Relaxed surfaces of Rb2Zr21N18O6 (P-62m)

Miller indices refer to the conventional cell with roughly a = 5.6 Å, c = 22.9 Å. A slab's termination, or an adsorbate's site, needn't be the most stable one. Unless it was free, the lattice is the bulk crystal's, which may come from another functional.

A (0001) slab (18 N, 6 O, 2 Rb and 21 Zr atoms), relaxed in r2SCAN:
47
Lattice="5.5772 0 0 -2.7886 4.83 0 0 0 38.7187" pbc="T T F"
Rb 2.789 1.61 7.998
O 1.87 0.02 10.194
O 4.625 1.61 10.194
O 1.87 3.2 10.194
Zr 0.921 1.61 11.297
Zr -1.855 3.227 11.297
Zr 0.934 4.823 11.297
N 0 0 12.518
N 2.789 1.61 12.516
N 0 3.22 12.518
Zr 1.86 0.001 13.948
Zr 4.646 1.61 13.948
Zr 1.86 3.219 13.948
N 0 0 15.371
N 2.789 1.61 15.371
N 0 3.22 15.371
Zr 3.718 0 16.673
Zr 0.929 1.61 16.673
Zr -1.859 3.22 16.673
N 1.859 0 17.942
N -0.93 1.61 17.942
N 1.859 3.22 17.942
Zr 0 0 19.359
Zr 2.789 1.61 19.359
Zr 0 3.22 19.36
N 1.859 0 20.776
N -0.929 1.61 20.776
N 1.859 3.22 20.776
Zr 3.718 0 22.046
Zr 0.93 1.61 22.046
Zr -1.859 3.22 22.046
N 0 0 23.348
N 2.789 1.61 23.347
N 0 3.22 23.348
Zr -0.929 1.611 24.771
Zr 1.858 3.22 24.771
Zr -0.929 4.829 24.771
N 0 0 26.201
N 2.789 1.61 26.201
N 0 3.22 26.203
Zr 3.722 0.007 27.422
Zr 0.934 1.603 27.422
Zr 3.71 3.22 27.422
O -0.918 1.63 28.525
O 1.836 3.22 28.525
O -0.918 4.81 28.525
Rb 0 3.22 30.721

A (0001) slab (18 N, 6 O, 2 Rb and 21 Zr atoms), relaxed in r2SCAN with the first 27 atoms held:
47
Lattice="5.5772 0 0 -2.7886 4.83 0 0 0 36.5187" pbc="T T F"
N 0 0 13.159
N 2.789 1.61 13.158
N 0 3.22 13.158
Zr 3.718 0 14.475
Zr 0.929 1.61 14.475
Zr -1.859 3.22 14.475
N 1.859 0 15.746
N -0.93 1.61 15.746
N 1.859 3.22 15.746
Zr 0 0 17.159
Zr 2.789 1.61 17.159
Zr 0 3.22 17.159
N 1.859 0 18.573
N -0.93 1.61 18.573
N 1.859 3.22 18.573
Zr 3.718 0 19.843
Zr 0.929 1.61 19.843
Zr -1.859 3.22 19.843
N 0 0 21.16
N 2.789 1.61 21.161
N 0 3.22 21.161
Zr 1.86 0 22.576
Zr -0.93 1.611 22.576
Zr 1.859 3.219 22.576
N 0 0 23.999
N 2.789 1.61 24.003
N 0 3.22 24.003
O 1.859 0 8.07
O -0.929 1.61 8.07
O 1.859 3.22 8.07
Zr 3.718 0 9.047
Zr 0.93 1.61 9.047
Zr -1.859 3.22 9.047
N 0 0 10.31
N 2.789 1.61 10.31
N 0 3.22 10.31
Zr 1.859 0 11.76
Zr -0.93 1.61 11.76
Zr 1.859 3.22 11.76
Zr 3.728 0 25.209
Zr 0.925 1.602 25.209
Zr -1.864 3.228 25.209
O 1.884 0 26.38
O -0.942 1.632 26.38
O 1.846 3.198 26.38
Rb 2.789 1.61 28.533
Rb 0 3.22 28.533
